Relaxed structures: P63/mmc V2AlC(0001) on I-42d CuGaS2(110)

11 cells of V2AlC(0001) on 2 of CuGaS2(110), with [5-4-10] along [1-10]; the film is strained by +2.6% and −3.1% in the plane and +0.2% along its normal. The learned potential PET-MAD placed the film on the substrate, for up to three pairs of terminations. DFT then relaxed up to 6 Å on each side of the interface, with the rest of the substrate held and the rest of the film rigid, and the same atoms of each slab alone.

The interface (22 Al, 22 C, 24 Cu, 24 Ga, 48 S and 44 V atoms), relaxed in r2SCAN+rVV10:
184
Lattice="4.3727 6.0972 0 -8.5019 6.0972 0 0 0 48" pbc="T T F"
S -3.189 2.337 6.984
S -5.254 8.434 6.984
S -7.486 5.406 7.309
S -1.048 5.406 7.309
Cu -1.369 3.237 7.838
Ga -5.573 6.471 7.829
Ga 0.864 6.471 7.829
Cu -3.434 9.334 7.838
Cu -6.149 8.968 9.006
Cu 0.289 8.968 9.006
S 0.088 2.283 9.216
S -4.242 5.25 9.184
S 2.195 5.25 9.184
Ga -2.126 6.092 9.181
Ga 4.312 6.092 9.181
S -1.976 8.38 9.216
Cu -5.294 6.093 11.046
Cu 1.143 6.093 11.046
S -3.174 2.287 11.05
Ga -1.013 3.061 11.06
S -7.455 5.346 11.068
S -1.018 5.346 11.068
S -5.239 8.384 11.05
Ga -3.078 9.158 11.06
Cu 0 0 12.936
S 0.029 2.285 12.938
Ga -4.251 3.049 12.936
Ga 2.186 3.049 12.936
S -4.22 5.337 12.935
S 2.218 5.337 12.935
Cu -2.065 6.097 12.936
S -2.035 8.382 12.938
S -3.187 2.288 14.814
Cu -1.032 3.049 14.812
S -1.003 5.334 14.81
Ga -5.283 6.097 14.812
Ga 1.154 6.097 14.812
S -5.252 8.385 14.814
Cu -3.097 9.146 14.812
S -3.067 11.431 14.81
Ga 0 0 16.688
S 0.031 2.288 16.686
Cu -4.251 3.049 16.688
Cu 2.186 3.049 16.688
S -4.221 5.334 16.69
S 2.216 5.334 16.69
Ga -2.065 6.097 16.688
S -2.033 8.385 16.686
Ga -1.032 3.049 18.564
S -7.438 5.337 18.565
S -1.001 5.337 18.565
Cu -5.283 6.097 18.564
Cu 1.154 6.097 18.564
S -5.254 8.382 18.562
S 1.183 8.382 18.562
Ga -3.097 9.146 18.564
Cu 0 0 20.439
S 0.029 2.285 20.441
Ga -4.251 3.049 20.439
Ga 2.186 3.049 20.439
S -4.22 5.337 20.438
S 2.218 5.337 20.438
Cu -2.065 6.097 20.439
S -2.035 8.382 20.441
S -3.187 2.288 22.317
Cu -1.032 3.049 22.315
S -1.003 5.334 22.314
Ga -5.283 6.097 22.315
Ga 1.154 6.097 22.315
S -5.252 8.385 22.317
Cu -3.097 9.146 22.315
S -3.067 11.431 22.314
Ga -2.087 6.163 24.128
Ga -0.025 0.053 24.168
Cu 2.125 3.027 24.154
S -4.19 5.297 24.173
S 2.225 5.292 24.196
S -2.025 8.434 24.191
Cu 0.117 9.132 24.174
S -0.021 2.342 24.273
S -5.231 8.181 25.892
S -7.416 5.33 25.974
S -1.056 5.483 26.02
S 1.193 8.283 25.977
Ga -3.21 9.158 26.015
Ga -1.142 3.178 26.137
Cu -5.144 5.825 26.224
Cu 1.282 5.973 26.188
Cu -2.198 5.99 27.956
Cu -7.516 6.134 28.046
Ga -5.854 8.071 28.049
Ga 0.368 7.837 28.07
S -4.38 4.729 28.178
S 2.331 5.438 28.22
S -0.28 3.435 28.284
S -2.696 8.897 28.277
V 1.55 3.812 29.892
V -1.547 7.634 29.936
V -1.866 10.417 29.926
V -3.533 3.263 30.034
V -1.132 4.84 30.042
V 3.852 5.479 30.038
V -3.874 5.963 30.023
V 1.242 6.537 30.042
V -4.215 8.752 30.028
V -0.809 2.125 30.07
V -6.629 7.119 30.114
C -2.494 1.945 31.141
C -2.833 4.716 31.144
C -5.568 5.817 31.126
C -0.467 6.361 31.09
C -3.194 7.489 31.128
C -5.912 8.607 31.145
C -0.834 9.147 31.074
C -3.562 10.262 31.092
C 0.201 0.825 31.176
C -0.124 3.586 31.184
C 2.219 5.252 31.179
V -2.149 6.215 32.239
V 0.176 7.855 32.241
V -2.5 8.977 32.238
V 0.914 2.315 32.279
V -1.832 3.421 32.283
V -4.538 4.531 32.263
V 0.552 5.079 32.268
V -7.238 5.605 32.256
V 2.91 6.75 32.304
V -4.867 7.301 32.267
V -5.232 10.069 32.262
Al -0.752 2.149 34.421
Al -3.469 3.258 34.421
Al 1.61 3.812 34.421
Al -1.106 4.921 34.421
Al -3.822 6.029 34.421
Al 1.257 6.584 34.421
Al -6.538 7.138 34.421
Al -1.459 7.692 34.421
Al -4.175 8.801 34.421
Al -1.812 10.464 34.421
Al -4.529 11.572 34.421
V 0.917 2.327 36.573
V -1.799 3.436 36.573
V -4.515 4.545 36.573
V 0.564 5.099 36.573
V -7.231 5.653 36.573
V -2.152 6.207 36.573
V 2.927 6.762 36.573
V -4.868 7.316 36.573
V 0.211 7.87 36.573
V -2.505 8.979 36.573
V -5.221 10.088 36.573
C 0.244 0.846 37.709
C -2.473 1.954 37.709
C -0.11 3.617 37.709
C -2.826 4.726 37.709
C 2.253 5.28 37.709
C -5.542 5.834 37.709
C -0.463 6.389 37.709
C -3.179 7.497 37.709
C -5.895 8.606 37.709
C -0.816 9.16 37.709
C -3.532 10.269 37.709
V -0.784 2.134 38.834
V -3.5 3.242 38.834
V 1.579 3.797 38.834
V -1.137 4.905 38.834
V -3.853 6.014 38.834
V 1.226 6.568 38.834
V -6.57 7.122 38.834
V -1.49 7.677 38.834
V -4.207 8.785 38.834
V -1.844 10.448 38.834
V -4.56 11.557 38.834
Al 0.898 2.312 41.041
Al -1.818 3.421 41.041
Al -4.534 4.529 41.041
Al 0.545 5.083 41.041
Al -7.25 5.638 41.041
Al -2.171 6.192 41.041
Al 2.908 6.746 41.041
Al -4.887 7.301 41.041
Al 0.192 7.855 41.041
Al -2.524 8.964 41.041
Al -5.24 10.072 41.041

The strained slab of P63/mmc V2AlC(0001) alone (22 Al, 22 C and 44 V atoms), relaxed in r2SCAN+rVV10:
88
Lattice="4.3727 6.0972 0 -8.5019 6.0972 0 0 0 24" pbc="T T F"
V -0.816 2.114 6.509
V -3.532 3.223 6.509
V 1.547 3.777 6.509
V -1.169 4.886 6.509
V -3.885 5.994 6.509
V 1.194 6.548 6.509
V -6.602 7.103 6.509
V -1.523 7.657 6.509
V -4.239 8.766 6.509
V -1.876 10.428 6.509
V -4.592 11.537 6.509
C 0.224 0.824 7.554
C -2.493 1.933 7.554
C -0.13 3.596 7.554
C -2.846 4.704 7.554
C 2.233 5.259 7.554
C -5.562 5.813 7.554
C -0.483 6.367 7.554
C -3.199 7.476 7.554
C -5.915 8.584 7.554
C -0.836 9.139 7.554
C -3.552 10.247 7.554
V 0.904 2.301 8.71
V -1.813 3.41 8.71
V -4.529 4.519 8.71
V 0.55 5.073 8.71
V -7.245 5.627 8.71
V -2.166 6.181 8.71
V 2.913 6.736 8.71
V -4.882 7.29 8.71
V 0.197 7.844 8.71
V -2.519 8.953 8.71
V -5.235 10.062 8.71
Al -0.76 2.138 10.874
Al -3.476 3.246 10.874
Al 1.603 3.801 10.874
Al -1.113 4.909 10.874
Al -3.829 6.018 10.874
Al 1.25 6.572 10.874
Al -6.545 7.126 10.874
Al -1.466 7.681 10.874
Al -4.182 8.789 10.874
Al -1.819 10.452 10.874
Al -4.536 11.561 10.874
V 0.91 2.316 13.026
V -1.806 3.424 13.026
V -4.522 4.533 13.026
V 0.557 5.087 13.026
V -7.238 5.642 13.026
V -2.159 6.196 13.026
V 2.92 6.75 13.026
V -4.875 7.304 13.026
V 0.204 7.859 13.026
V -2.512 8.967 13.026
V -5.229 10.076 13.026
C 0.236 0.834 14.162
C -2.48 1.943 14.162
C -0.117 3.606 14.162
C -2.833 4.714 14.162
C 2.246 5.268 14.162
C -5.549 5.823 14.162
C -0.47 6.377 14.162
C -3.186 7.486 14.162
C -5.902 8.594 14.162
C -0.823 9.148 14.162
C -3.539 10.257 14.162
V -0.791 2.122 15.287
V -3.507 3.231 15.287
V 1.572 3.785 15.287
V -1.144 4.894 15.287
V -3.861 6.002 15.287
V 1.219 6.556 15.287
V -6.577 7.111 15.287
V -1.498 7.665 15.287
V -4.214 8.774 15.287
V -1.851 10.437 15.287
V -4.567 11.545 15.287
Al 0.891 2.3 17.494
Al -1.825 3.409 17.494
Al -4.541 4.518 17.494
Al 0.538 5.072 17.494
Al -7.257 5.626 17.494
Al -2.178 6.181 17.494
Al 2.901 6.735 17.494
Al -4.894 7.289 17.494
Al 0.185 7.843 17.494
Al -2.531 8.952 17.494
Al -5.248 10.061 17.494
